Relaxed structures from a DFT study of Be on Ru's site at the intrinsic stacking fault on (111) in Ru (Fm-3m)

They can include metastable forms, forms that only their symmetry keeps from distorting, and reference structures, such as a clean host or a free molecule. Many lattices were held, and may come from another functional. Learned potentials proposed many of the starting structures, and made any amorphous part.

A periodic cell with the fault and a point defect at one site (1 Be and 131 Ru atoms), relaxed in r2SCAN:
132
Lattice="8.0307 -4.6366 0 0 9.2731 0 0 0 23.9451" pbc="T T T"
Ru 4.016 -2.319 0.045
Ru 6.692 -2.318 0.047
Ru 0.001 0 0.048
Ru 2.676 0 0.048
Ru 5.355 0 0.045
Ru 1.338 2.318 0.048
Ru 4.016 2.319 0.047
Ru 6.691 2.317 0.045
Ru 0 4.638 0.045
Ru 2.677 4.638 0.045
Ru 5.353 4.636 0.045
Ru 1.338 6.954 0.047
Ru 5.357 -3.09 2.231
Ru 1.338 -0.773 2.228
Ru 4.015 -0.772 2.236
Ru 6.693 -0.776 2.231
Ru 0 1.546 2.228
Ru 2.677 1.546 2.228
Ru 5.351 1.546 2.231
Ru 1.338 3.863 2.236
Ru 4.014 3.861 2.231
Ru 6.693 3.864 2.236
Ru 0.002 6.184 2.231
Ru 2.675 6.184 2.231
Ru 5.349 -1.543 4.417
Ru 8.029 -1.543 4.423
Ru 1.338 0.773 4.42
Ru 4.019 0.773 4.423
Ru 6.692 0.773 4.433
Ru 2.679 3.094 4.423
Ru 5.359 3.094 4.417
Ru 8.029 3.088 4.423
Ru 1.338 5.404 4.417
Ru 4.015 5.409 4.433
Ru 6.689 5.409 4.423
Ru 2.679 7.725 4.423
Ru 4.021 -2.322 6.591
Ru 6.707 -2.327 6.631
Ru 0.005 0.003 6.591
Ru 2.672 0.003 6.591
Ru 5.36 -0.003 6.591
Ru 1.338 2.312 6.591
Ru 4 2.31 6.631
Ru 6.687 2.315 6.591
Ru 0 4.643 6.591
Ru 2.677 4.643 6.591
Ru 5.348 4.634 6.591
Ru 1.338 6.972 6.631
Ru 5.361 -3.087 8.806
Ru 8.024 -3.087 8.783
Ru 4.013 -0.771 8.81
Ru 6.692 -0.781 8.806
Ru 2.684 1.55 8.783
Ru 5.347 1.55 8.806
Ru 1.338 3.861 8.81
Ru 4.016 3.856 8.806
Ru 6.695 3.865 8.81
Ru 0.007 6.186 8.806
Ru 2.67 6.186 8.806
Ru 1.338 8.492 8.783
Be 1.338 0.773 10.923
Ru 6.717 -3.872 10.962
Ru 2.672 -1.52 10.962
Ru 5.354 -1.546 10.963
Ru 3.991 0.765 10.962
Ru 6.692 0.773 10.966
Ru 0.019 3.074 10.962
Ru 2.658 3.074 10.962
Ru 5.353 3.091 10.963
Ru 1.338 5.41 10.963
Ru 4.015 5.409 10.966
Ru 0.005 7.753 10.962
Ru 5.356 -3.091 13.065
Ru 4.013 -0.772 13.066
Ru 6.693 -0.774 13.065
Ru 1.338 -0.742 13.078
Ru 0.026 1.53 13.078
Ru 2.651 1.53 13.078
Ru 5.352 1.545 13.065
Ru 1.338 3.861 13.066
Ru 4.014 3.862 13.065
Ru 6.694 3.865 13.066
Ru 0.001 6.184 13.065
Ru 2.676 6.184 13.065
Ru 6.688 -3.845 15.233
Ru 8.013 -1.551 15.233
Ru 5.36 -1.549 15.223
Ru 1.338 0.773 15.212
Ru 4.02 0.791 15.233
Ru 6.692 0.773 15.23
Ru 2.695 3.086 15.233
Ru 5.347 3.087 15.223
Ru 1.338 5.417 15.223
Ru 4.015 5.409 15.23
Ru 0.014 7.715 15.233
Ru 2.663 7.715 15.233
Ru 4.012 -2.314 17.435
Ru 6.697 -2.321 17.432
Ru 2.685 -0.004 17.445
Ru 5.348 0 17.435
Ru 1.338 2.327 17.445
Ru 4.011 2.316 17.432
Ru 6.695 2.323 17.435
Ru 0.002 4.632 17.435
Ru 2.675 4.632 17.435
Ru 5.359 4.637 17.435
Ru 8.023 4.632 17.445
Ru 1.338 6.96 17.432
Ru 1.338 -0.77 19.612
Ru 4.016 -0.773 19.61
Ru 6.692 -0.771 19.615
Ru 0.002 1.544 19.612
Ru 2.675 1.544 19.612
Ru 5.355 1.545 19.615
Ru 8.029 1.544 19.615
Ru 1.338 3.864 19.61
Ru 4.016 3.866 19.615
Ru 6.692 3.864 19.61
Ru 2.678 6.181 19.615
Ru 5.352 6.181 19.615
Ru 6.693 -3.863 21.803
Ru 2.676 -1.545 21.803
Ru 5.354 -1.546 21.807
Ru 1.338 0.773 21.802
Ru 4.015 0.773 21.803
Ru 6.692 0.773 21.802
Ru 0 3.09 21.803
Ru 2.677 3.09 21.803
Ru 5.354 3.091 21.807
Ru 1.338 5.41 21.807
Ru 4.015 5.409 21.802
Ru 0.001 7.728 21.803

A periodic cell with the fault and a point defect at one site (1 Be and 131 Ru atoms), relaxed in r2SCAN:
132
Lattice="8.0307 -4.6366 0 0 9.2731 0 0 0 23.9451" pbc="T T T"
Ru 4.014 -2.317 0.046
Ru 6.694 -2.318 0.046
Ru 2.677 0 0.045
Ru 1.338 2.318 0.045
Ru 4.016 2.318 0.045
Ru 6.691 2.319 0.046
Ru 0 4.635 0.046
Ru 5.353 4.635 0.046
Ru 1.34 6.956 0.046
Ru 0.001 0.001 0.05
Ru 5.353 0.001 0.05
Ru 2.677 4.635 0.05
Ru 5.354 -3.091 2.242
Ru 1.336 -0.772 2.234
Ru 4.018 -0.772 2.234
Ru 6.69 -0.772 2.229
Ru 0 1.543 2.234
Ru 2.677 1.546 2.23
Ru 5.354 1.543 2.234
Ru 1.34 3.865 2.234
Ru 4.013 3.865 2.234
Ru 6.694 3.865 2.229
Ru 0 6.182 2.242
Ru 2.677 6.18 2.229
Ru 5.358 -1.551 4.417
Ru 1.342 0.775 4.421
Ru 4.011 0.775 4.421
Ru 6.699 0.772 4.417
Ru 2.677 3.086 4.421
Ru 8.026 3.085 4.417
Ru 1.336 5.416 4.417
Ru 4.018 5.416 4.417
Ru 6.685 5.408 4.417
Ru 2.677 -1.532 4.453
Ru 0.012 3.084 4.453
Ru 5.342 3.084 4.453
Ru 4.011 -2.316 6.592
Ru 6.697 -2.316 6.592
Ru 0.009 0.005 6.607
Ru 2.677 0.005 6.604
Ru 5.345 0.005 6.607
Ru 1.343 2.316 6.604
Ru 4.011 2.316 6.604
Ru 6.688 2.321 6.592
Ru 0 4.631 6.592
Ru 2.677 4.626 6.607
Ru 5.354 4.631 6.592
Ru 1.343 6.958 6.592
Ru 5.354 -3.091 8.808
Ru 8.024 -3.098 8.797
Ru 4.025 -0.775 8.797
Ru 6.688 -0.771 8.799
Be 2.677 1.546 8.765
Ru 5.36 1.538 8.797
Ru 1.341 3.873 8.797
Ru 4.012 3.873 8.797
Ru 6.696 3.866 8.799
Ru 0 6.182 8.808
Ru 2.677 6.178 8.799
Ru 1.329 8.498 8.797
Ru 2.677 -1.539 10.956
Ru 5.356 -1.547 10.963
Ru 1.36 0.785 10.951
Ru 3.994 0.785 10.951
Ru 6.694 0.772 10.963
Ru 0.005 3.088 10.956
Ru 2.677 3.067 10.951
Ru 5.348 3.088 10.956
Ru 8.029 3.09 10.963
Ru 1.338 5.411 10.963
Ru 4.015 5.411 10.963
Ru 6.69 5.408 10.963
Ru 5.354 -3.091 13.072
Ru 1.336 -0.769 13.065
Ru 4.018 -0.769 13.065
Ru 6.694 -0.774 13.059
Ru 0.003 1.542 13.065
Ru 2.677 1.546 13.069
Ru 5.351 1.542 13.065
Ru 1.343 3.864 13.065
Ru 4.011 3.864 13.065
Ru 6.691 3.863 13.059
Ru 0 6.182 13.072
Ru 2.677 6.184 13.059
Ru 6.692 -3.864 15.233
Ru 2.677 -1.539 15.211
Ru 5.354 -1.545 15.233
Ru 1.335 0.771 15.233
Ru 4.019 0.771 15.233
Ru 6.692 0.772 15.233
Ru 0.006 3.088 15.211
Ru 2.677 3.095 15.233
Ru 5.348 3.088 15.211
Ru 1.339 5.409 15.233
Ru 4.015 5.409 15.233
Ru 0 7.728 15.233
Ru 4.016 -2.318 17.439
Ru 6.692 -2.318 17.439
Ru 2.677 0.002 17.439
Ru 5.356 -0.001 17.44
Ru 1.34 2.317 17.439
Ru 4.014 2.317 17.439
Ru 6.693 2.318 17.439
Ru 0 4.637 17.439
Ru 2.677 4.639 17.44
Ru 5.354 4.637 17.439
Ru 8.029 4.635 17.44
Ru 1.338 6.955 17.439
Ru 5.354 -3.091 19.606
Ru 1.34 -0.773 19.614
Ru 4.013 -0.773 19.614
Ru 6.693 -0.773 19.616
Ru 0.001 1.547 19.614
Ru 2.677 1.546 19.61
Ru 5.353 1.547 19.614
Ru 1.337 3.862 19.614
Ru 4.017 3.862 19.614
Ru 6.691 3.863 19.616
Ru 0 6.182 19.606
Ru 2.677 6.183 19.616
Ru 6.692 -3.864 21.805
Ru 2.677 -1.546 21.807
Ru 5.354 -1.546 21.805
Ru 1.338 0.772 21.808
Ru 4.016 0.772 21.808
Ru 6.693 0.772 21.805
Ru -0.001 3.091 21.807
Ru 2.677 3.092 21.808
Ru 5.355 3.091 21.807
Ru 1.339 5.41 21.805
Ru 4.015 5.41 21.805
Ru -0.001 7.727 21.805

A periodic cell with the fault and a point defect at one site (1 Be and 131 Ru atoms), relaxed in r2SCAN:
132
Lattice="8.0307 -4.6366 0 0 9.2731 0 0 0 23.9451" pbc="T T T"
Ru 4.013 -2.317 0.044
Ru 6.694 -2.317 0.049
Ru 0 0 0.043
Ru 2.678 -0.002 0.049
Ru 1.337 2.32 0.049
Ru 4.018 2.32 0.044
Ru 6.69 2.319 0.049
Ru 0 4.634 0.044
Ru 5.353 4.635 0.049
Ru 1.34 6.955 0.049
Ru 5.354 0 0.055
Ru 2.677 4.637 0.055
Ru 1.334 -0.77 2.231
Ru 4.023 -0.774 2.227
Ru 6.69 -0.765 2.227
Ru 0 1.541 2.231
Ru 5.349 1.54 2.227
Ru 1.341 3.871 2.227
Ru 4.008 3.862 2.227
Ru 6.696 3.866 2.231
Ru 2.682 6.176 2.227
Ru 5.368 -3.099 2.263
Ru 2.663 1.537 2.263
Ru 0 6.198 2.263
Ru 6.695 -3.865 4.424
Ru 2.668 -1.54 4.433
Ru 5.353 -1.549 4.42
Ru 1.336 0.771 4.424
Ru 4.013 0.775 4.42
Ru 6.695 0.774 4.42
Ru 0 3.081 4.433
Ru 2.677 3.088 4.42
Ru 5.363 3.096 4.433
Ru 1.335 5.411 4.42
Ru 4.018 5.411 4.42
Ru 0 7.731 4.424
Ru 4.015 -2.318 6.593
Ru 6.69 -2.317 6.594
Be 0 0 6.6
Ru 2.679 0.001 6.594
Ru 5.354 0 6.591
Ru 1.341 2.32 6.594
Ru 4.015 2.318 6.593
Ru 6.692 2.316 6.594
Ru 0 4.637 6.593
Ru 2.677 4.637 6.591
Ru 5.351 4.638 6.594
Ru 1.339 6.952 6.594
Ru 5.361 -3.095 8.792
Ru 1.343 -0.776 8.794
Ru 4.008 -0.774 8.801
Ru 6.697 -0.778 8.801
Ru 2.669 1.541 8.792
Ru 0 1.551 8.794
Ru 5.356 1.552 8.801
Ru 1.334 3.858 8.801
Ru 4.023 3.863 8.801
Ru 6.687 3.861 8.794
Ru 0 6.191 8.792
Ru 2.674 6.189 8.801
Ru 2.669 -1.541 10.941
Ru 0 3.081 10.941
Ru 5.362 3.096 10.941
Ru 6.693 -3.864 10.958
Ru 5.35 -1.546 10.962
Ru 1.338 0.772 10.958
Ru 4.016 0.776 10.962
Ru 6.695 0.77 10.962
Ru 2.68 3.09 10.962
Ru 1.336 5.407 10.962
Ru 4.014 5.413 10.962
Ru 0 7.729 10.958
Ru 5.356 -3.092 13.065
Ru 1.338 -0.772 13.068
Ru 4.013 -0.773 13.065
Ru 6.693 -0.775 13.065
Ru 0 1.545 13.068
Ru 2.675 1.545 13.065
Ru 5.355 1.547 13.065
Ru 1.338 3.862 13.065
Ru 4.017 3.864 13.065
Ru 6.693 3.864 13.068
Ru 0 6.184 13.065
Ru 2.676 6.184 13.065
Ru 6.696 -3.866 15.233
Ru 2.677 -1.546 15.227
Ru 5.351 -1.542 15.232
Ru 1.335 0.771 15.233
Ru 4.02 0.773 15.232
Ru 6.691 0.769 15.232
Ru 0 3.092 15.227
Ru 2.68 3.094 15.232
Ru 5.353 3.091 15.227
Ru 1.34 5.405 15.232
Ru 4.011 5.41 15.232
Ru 0 7.732 15.233
Ru 4.016 -2.319 17.439
Ru 6.691 -2.319 17.44
Ru 0 0 17.438
Ru 2.676 0.001 17.44
Ru 5.354 0 17.437
Ru 1.339 2.317 17.44
Ru 4.015 2.318 17.439
Ru 6.694 2.318 17.44
Ru 0 4.637 17.439
Ru 2.677 4.637 17.437
Ru 5.354 4.638 17.44
Ru 1.337 6.955 17.44
Ru 5.353 -3.09 19.613
Ru 1.339 -0.773 19.617
Ru 4.016 -0.773 19.615
Ru 6.692 -0.772 19.615
Ru 0 1.546 19.617
Ru 2.678 1.546 19.613
Ru 5.353 1.545 19.615
Ru 1.339 3.865 19.615
Ru 4.015 3.864 19.615
Ru 6.692 3.863 19.617
Ru 0 6.181 19.613
Ru 2.677 6.182 19.615
Ru 6.693 -3.864 21.804
Ru 2.678 -1.546 21.811
Ru 5.354 -1.547 21.806
Ru 1.338 0.773 21.804
Ru 4.014 0.773 21.806
Ru 6.693 0.774 21.806
Ru 0 3.092 21.811
Ru 2.676 3.089 21.806
Ru 5.353 3.091 21.811
Ru 1.337 5.411 21.806
Ru 4.017 5.41 21.806
Ru 0 7.728 21.804

A periodic cell with the fault and a point defect at one site (1 Be and 131 Ru atoms), relaxed in r2SCAN:
132
Lattice="8.0307 -4.6366 0 0 9.2731 0 0 0 23.9451" pbc="T T T"
Ru 4.013 -2.316 0.043
Ru 6.696 -2.318 0.043
Ru 6.689 2.319 0.043
Ru 0.001 4.633 0.043
Ru 5.353 4.633 0.043
Ru 1.341 6.958 0.043
Ru 0.008 0.004 0.054
Ru 2.677 0 0.05
Ru 5.346 0.004 0.054
Ru 1.339 2.318 0.05
Ru 4.015 2.318 0.05
Ru 2.677 4.628 0.054
Ru 5.354 -3.091 2.229
Ru 8.028 -3.091 2.228
Ru 4.017 -0.775 2.228
Ru 6.693 -0.773 2.228
Be 2.677 1.546 2.231
Ru 5.356 1.545 2.228
Ru 1.338 3.866 2.228
Ru 4.016 3.866 2.228
Ru 6.692 3.863 2.228
Ru 0 6.182 2.229
Ru 2.677 6.183 2.228
Ru 1.337 8.499 2.228
Ru 6.696 -3.864 4.42
Ru 2.677 -1.537 4.409
Ru 5.352 -1.542 4.42
Ru 1.339 0.773 4.411
Ru 4.015 0.773 4.411
Ru 6.689 0.772 4.42
Ru 0.008 3.087 4.409
Ru 2.677 3.091 4.411
Ru 5.346 3.087 4.409
Ru 1.341 5.406 4.42
Ru 4.013 5.406 4.42
Ru 0.001 7.731 4.42
Ru 6.686 -2.314 6.592
Ru 0.013 0.008 6.562
Ru 2.677 0.005 6.589
Ru 5.341 0.008 6.562
Ru 8.024 0.003 6.592
Ru 1.343 2.316 6.589
Ru 4.011 2.316 6.589
Ru 6.698 2.323 6.592
Ru 2.677 4.621 6.562
Ru 5.361 4.64 6.592
Ru 1.339 6.947 6.592
Ru 4.014 6.947 6.592
Ru 5.354 -3.091 8.788
Ru 1.341 -0.775 8.797
Ru 4.013 -0.775 8.797
Ru 6.695 -0.774 8.801
Ru -0.001 1.549 8.797
Ru 2.677 1.546 8.8
Ru 5.354 1.549 8.797
Ru 1.335 3.863 8.797
Ru 4.019 3.863 8.797
Ru 6.689 3.862 8.801
Ru 0 6.182 8.788
Ru 2.677 6.185 8.801
Ru 6.692 -3.864 10.961
Ru 5.354 -1.546 10.961
Ru 8.029 -1.545 10.959
Ru 1.339 0.773 10.962
Ru 4.015 0.773 10.962
Ru 6.693 0.773 10.961
Ru 2.677 3.091 10.962
Ru 5.355 3.092 10.959
Ru 1.338 5.41 10.961
Ru 4.015 5.41 10.961
Ru 0 7.727 10.961
Ru 2.677 7.726 10.959
Ru 5.354 -3.091 13.07
Ru 1.339 -0.773 13.069
Ru 4.015 -0.773 13.069
Ru 6.692 -0.772 13.071
Ru 0 1.546 13.069
Ru 2.677 1.546 13.07
Ru 5.353 1.546 13.069
Ru 1.339 3.863 13.069
Ru 4.015 3.863 13.069
Ru 6.693 3.864 13.071
Ru 0 6.182 13.07
Ru 2.677 6.181 13.071
Ru 6.692 -3.864 15.234
Ru 5.354 -1.546 15.234
Ru 8.029 -1.545 15.236
Ru 1.338 0.772 15.238
Ru 4.016 0.772 15.238
Ru 6.693 0.773 15.234
Ru 2.677 3.092 15.238
Ru 5.355 3.092 15.236
Ru 1.338 5.409 15.234
Ru 4.016 5.409 15.234
Ru 0 7.727 15.234
Ru 2.677 7.726 15.236
Ru 4.014 -2.318 17.443
Ru 6.693 -2.317 17.443
Ru -0.001 0 17.448
Ru 2.677 0 17.442
Ru 5.355 0 17.448
Ru 1.338 2.318 17.442
Ru 4.015 2.318 17.442
Ru 6.691 2.319 17.443
Ru 0 4.635 17.443
Ru 2.677 4.637 17.448
Ru 5.354 4.635 17.443
Ru 1.34 6.955 17.443
Ru 5.354 -3.091 19.626
Ru 1.336 -0.772 19.619
Ru 4.017 -0.772 19.619
Ru 6.69 -0.772 19.614
Ru 0 1.543 19.619
Ru 2.677 1.546 19.616
Ru 5.354 1.543 19.619
Ru 1.34 3.865 19.619
Ru 4.014 3.865 19.619
Ru 6.694 3.865 19.614
Ru 0 6.182 19.626
Ru 2.677 6.18 19.614
Ru 5.36 -1.552 21.803
Ru 2.677 -1.529 21.837
Ru 1.343 0.776 21.808
Ru 4.011 0.776 21.808
Ru 6.701 0.77 21.803
Ru 0.015 3.083 21.837
Ru 2.677 3.085 21.808
Ru 5.339 3.083 21.837
Ru 8.024 3.085 21.803
Ru 1.337 5.418 21.803
Ru 4.017 5.418 21.803
Ru 6.684 5.407 21.803

A periodic cell with the fault and a point defect at one site (1 Be and 131 Ru atoms), relaxed in r2SCAN:
132
Lattice="8.0307 -4.6366 0 0 9.2731 0 0 0 23.9451" pbc="T T T"
Ru 4.015 -2.318 0.044
Ru 6.692 -2.318 0.044
Be 0 0 0.044
Ru 2.677 0 0.044
Ru 5.354 0 0.044
Ru 1.338 2.318 0.044
Ru 4.015 2.318 0.044
Ru 6.692 2.318 0.044
Ru 0 4.637 0.044
Ru 2.677 4.637 0.044
Ru 5.354 4.637 0.044
Ru 1.338 6.955 0.044
Ru 5.362 -3.096 2.22
Ru 1.339 -0.773 2.221
Ru 4.012 -0.774 2.231
Ru 6.695 -0.775 2.231
Ru 0 1.546 2.221
Ru 2.669 1.541 2.22
Ru 5.355 1.549 2.231
Ru 1.336 3.861 2.231
Ru 4.019 3.863 2.231
Ru 6.691 3.863 2.221
Ru 0 6.191 2.22
Ru 2.676 6.186 2.231
Ru 6.697 -3.867 4.417
Ru 2.661 -1.537 4.388
Ru 5.348 -1.541 4.421
Ru 1.334 0.77 4.417
Ru 4.022 0.775 4.421
Ru 6.691 0.766 4.421
Ru 0 3.073 4.388
Ru 2.682 3.096 4.421
Ru 5.369 3.1 4.388
Ru 1.34 5.402 4.421
Ru 4.009 5.412 4.421
Ru 0 7.733 4.417
Ru 4.016 -2.319 6.594
Ru 6.691 -2.317 6.589
Ru 0 0 6.594
Ru 2.678 0 6.589
Ru 5.354 0 6.582
Ru 1.339 2.319 6.589
Ru 4.014 2.318 6.594
Ru 6.692 2.317 6.589
Ru 0 4.638 6.594
Ru 2.677 4.637 6.582
Ru 5.353 4.637 6.589
Ru 1.339 6.954 6.589
Ru 5.355 -3.092 8.794
Ru 1.338 -0.773 8.801
Ru 4.014 -0.773 8.799
Ru 6.693 -0.774 8.799
Ru 0 1.545 8.801
Ru 2.676 1.545 8.794
Ru 5.354 1.547 8.799
Ru 1.338 3.863 8.799
Ru 4.017 3.864 8.799
Ru 6.692 3.864 8.801
Ru 0 6.183 8.794
Ru 2.676 6.183 8.799
Ru 6.691 -3.863 10.961
Ru 2.677 -1.546 10.96
Ru 5.354 -1.546 10.963
Ru 1.34 0.773 10.961
Ru 4.015 0.773 10.963
Ru 6.692 0.773 10.963
Ru 0 3.091 10.96
Ru 2.676 3.091 10.963
Ru 5.354 3.091 10.96
Ru 1.338 5.41 10.963
Ru 4.016 5.409 10.963
Ru 0 7.726 10.961
Ru 5.354 -3.091 13.073
Ru 1.34 -0.773 13.073
Ru 4.015 -0.773 13.071
Ru 6.692 -0.773 13.071
Ru 0 1.547 13.073
Ru 2.677 1.546 13.073
Ru 5.354 1.546 13.071
Ru 1.338 3.863 13.071
Ru 4.016 3.864 13.071
Ru 6.691 3.863 13.073
Ru 0 6.182 13.073
Ru 2.676 6.183 13.071
Ru 6.692 -3.864 15.233
Ru 2.676 -1.545 15.24
Ru 5.354 -1.547 15.235
Ru 1.338 0.773 15.233
Ru 4.014 0.773 15.235
Ru 6.693 0.774 15.235
Ru 0 3.09 15.24
Ru 2.676 3.09 15.235
Ru 5.355 3.092 15.24
Ru 1.338 5.41 15.235
Ru 4.017 5.41 15.235
Ru 0 7.728 15.233
Ru 4.014 -2.318 17.44
Ru 6.692 -2.317 17.445
Ru 0 0 17.44
Ru 2.678 0 17.445
Ru 1.339 2.319 17.445
Ru 4.016 2.319 17.44
Ru 6.691 2.317 17.445
Ru 0 4.635 17.44
Ru 5.353 4.636 17.445
Ru 1.339 6.954 17.445
Ru 5.354 0 17.451
Ru 2.677 4.637 17.451
Ru 5.369 -3.1 19.646
Ru 1.334 -0.77 19.616
Ru 4.022 -0.775 19.613
Ru 6.691 -0.766 19.613
Ru 0 1.54 19.616
Ru 2.661 1.537 19.646
Ru 5.348 1.541 19.613
Ru 1.34 3.871 19.613
Ru 4.009 3.862 19.613
Ru 6.697 3.867 19.616
Ru 0 6.2 19.646
Ru 2.682 6.177 19.613
Ru 6.691 -3.863 21.812
Ru 2.669 -1.541 21.814
Ru 5.355 -1.549 21.803
Ru 1.339 0.773 21.812
Ru 4.012 0.774 21.803
Ru 6.695 0.775 21.803
Ru 0 3.082 21.814
Ru 2.676 3.087 21.803
Ru 5.362 3.096 21.814
Ru 1.336 5.412 21.803
Ru 4.019 5.41 21.803
Ru 0 7.727 21.812
